Relaxed point defects in Zn2GeSiP4 (I-4)

Each is one defect in a periodic cell, named by the atoms that it adds and removes. Nearby atoms may have rearranged, and its site needn't be the most stable one. Unless it was free, the lattice is the bulk crystal's, which may come from another functional.

Hg in place of one Zn atom (Ge6HgP24Si6Zn11, charge +2), loosely relaxed in r2SCAN:
48
Lattice="2.7064 -8.1193 -5.2975 2.7064 8.1193 -5.2975 8.1193 -2.7064 5.2975" pbc="T T T"
Zn 5.44 -2.453 -8.147
Zn 5.403 2.729 -7.851
P 4.083 -3.998 -6.712
P 6.78 -1.202 -6.711
P 3.956 1.308 -6.659
P 11.887 -2.046 -5.921
Ge 5.515 -5.306 -5.319
Zn 8.053 -2.636 -5.329
Ge 5.378 0.018 -5.327
Zn 8.243 2.611 -5.267
Ge 10.775 -0.173 -5.087
P 11.819 -3.657 -4.256
P 4.162 -1.448 -3.998
P 6.63 1.44 -3.98
P 4.051 4.081 -4.004
P 6.798 -3.994 -3.924
P 4.311 -6.599 -3.78
P 9.257 -1.3 -3.811
Zn 2.832 -0.041 -2.708
Si 10.845 2.637 -2.69
Si 5.286 2.704 -2.707
Si 5.529 -8.093 -2.606
Zn 8.147 -5.439 -2.619
Si 5.434 -2.742 -2.646
Si 10.621 -2.59 -2.617
Zn 7.921 0.112 -2.565
Zn 8.083 5.312 -2.581
P 1.588 -1.657 -1.536
P 4.069 1.397 -1.355
P 9.443 1.452 -1.373
P 6.542 4.004 -1.429
P 6.908 -6.936 -1.286
P 4.219 -4.104 -1.316
P 9.481 -4.015 -1.331
P 6.67 -1.418 -1.314
Hg 0.713 0.036 -0.128
Ge 7.987 2.77 -0.146
Zn 10.782 -5.423 0.008
Ge 2.864 -2.806 0.028
Ge 8.065 -2.72 -0.01
Zn 5.382 -0.01 0.013
Zn 10.782 0.051 -0.049
P 6.848 1.342 1.305
P 9.44 -6.814 1.36
P 6.847 -4.102 1.402
P 9.45 -1.402 1.354
P 4.079 -1.329 1.421
Si 8.472 0.261 2.328

Hg in place of one Zn atom (Ge16HgP64Si16Zn31), relaxed in r2SCAN:
128
Lattice="0 -10.8257 -10.595 -10.8257 0 -10.595 10.8257 0 -10.595" pbc="T T T"
P -1.466 -9.595 -27.764
Zn 2.731 -8.133 -26.47
P -4.121 -9.436 -25.127
P 1.293 -9.437 -25.136
P -1.288 -6.801 -25.134
Si -5.408 -8.122 -23.838
Si 0.004 -8.119 -23.838
Si 5.409 -8.118 -23.837
P -6.717 -9.415 -22.55
P -1.316 -9.415 -22.546
P 4.094 -9.417 -22.544
P -4.091 -6.823 -22.547
P 1.321 -6.824 -22.544
P -1.316 -4.002 -22.542
Zn 5.415 -10.822 -21.189
Ge -8.094 -8.123 -21.198
Ge -2.705 -8.12 -21.191
Ge 2.708 -8.12 -21.187
Ge 8.098 -8.118 -21.201
Zn -5.412 -5.419 -21.19
Zn 0.002 -5.414 -21.191
Ge -2.707 -2.709 -21.188
P -9.331 -9.6 -19.91
P -3.998 -9.51 -19.834
P 1.414 -9.51 -19.834
P 6.827 -9.511 -19.824
P -6.824 -6.728 -19.824
P -1.413 -6.729 -19.835
P 4.002 -6.728 -19.835
P -4.001 -4.099 -19.836
P 1.414 -4.098 -19.836
P -1.415 -1.319 -19.83
Zn -5.409 -8.121 -18.543
Zn 0.001 -8.119 -18.545
Zn 5.411 -8.118 -18.542
Si -8.095 -5.385 -18.528
Si -2.706 -5.413 -18.537
Si 2.709 -5.412 -18.538
Si 8.088 -5.39 -18.54
Zn 0.001 -2.709 -18.546
Zn 5.414 -2.707 -18.537
Si -2.727 -0.027 -18.527
P 1.389 -1.296 -17.253
P -6.791 -9.535 -17.244
P -1.387 -9.529 -17.246
P 4.025 -9.53 -17.244
P -4.021 -6.712 -17.245
P 1.389 -6.709 -17.247
P 6.796 -6.707 -17.244
P -9.358 -6.642 -17.171
P -6.78 -4.095 -17.243
P -1.387 -4.117 -17.246
P 4.023 -4.114 -17.243
P -4.042 -1.318 -17.242
Zn -2.703 -8.12 -15.891
Zn 2.707 -8.12 -15.894
Zn 8.1 -8.104 -15.871
Ge -5.409 -5.413 -15.893
Ge 0.001 -5.414 -15.89
Ge 5.408 -5.412 -15.889
Zn -8.114 -2.702 -15.89
Zn -2.707 -2.712 -15.891
Zn 2.701 -2.706 -15.892
Ge -5.413 -0.002 -15.89
Ge 0 -0.018 -15.879
P -4.118 -9.433 -14.534
P 1.293 -9.434 -14.536
P -6.702 -6.803 -14.534
P -1.291 -6.804 -14.534
P 4.12 -6.806 -14.535
P -9.533 -4.007 -14.528
P -4.118 -4.025 -14.533
P 1.293 -4.025 -14.533
P 6.708 -4.022 -14.54
P -6.705 -1.388 -14.531
P -1.29 -1.404 -14.532
P 4.12 -1.393 -14.537
Zn -8.121 -5.411 -13.251
Zn -2.7 -0.002 -13.251
Zn -2.705 -10.823 -13.244
Zn 2.708 -10.821 -13.244
Si 0.002 -8.119 -13.236
Zn -2.705 -5.415 -13.244
Zn 2.706 -5.418 -13.245
Zn 8.123 -5.411 -13.249
Si -10.823 -2.702 -13.236
Si -5.409 -2.706 -13.237
Si -0.002 -2.71 -13.237
Si 5.414 -2.708 -13.24
Zn 2.706 -0.002 -13.248
P -4.105 -6.826 -11.957
P -6.732 -4.005 -11.952
P -1.319 -3.999 -11.95
P -9.503 -1.414 -11.951
P -1.318 -9.412 -11.941
P 1.321 -6.829 -11.938
P 4.096 -4.007 -11.948
P -4.087 -1.408 -11.949
P 1.319 -1.412 -11.949
P 6.731 -1.409 -11.946
Zn -5.413 -5.413 -10.599
Zn 0.014 -5.392 -10.612
Ge -8.114 -2.709 -10.593
Ge -2.706 -2.705 -10.589
Ge 2.71 -2.705 -10.596
Zn -5.406 -0.001 -10.597
Zn 0.003 0.001 -10.597
Zn 10.816 -0.023 -10.613
P -1.491 -6.64 -9.316
P -4.023 -4.079 -9.24
P 1.418 -4.094 -9.236
P -6.8 -1.335 -9.241
P -1.409 -1.314 -9.239
P 4.002 -1.315 -9.241
Hg 0.002 -8.121 -7.971
Zn 0.003 -2.705 -7.95
Zn 5.415 -2.706 -7.958
Si -8.085 -0.026 -7.945
Si -2.705 -0.001 -7.942
Si 2.708 -0.001 -7.942
P -1.386 -4.118 -6.658
P -4.021 -1.299 -6.648
P 1.39 -1.298 -6.649
Ge 0.005 -5.392 -5.282
Zn -2.698 -2.708 -5.299
Ge -5.405 -0.004 -5.292
Ge 0.001 0 -5.296
P -1.292 -1.388 -3.939
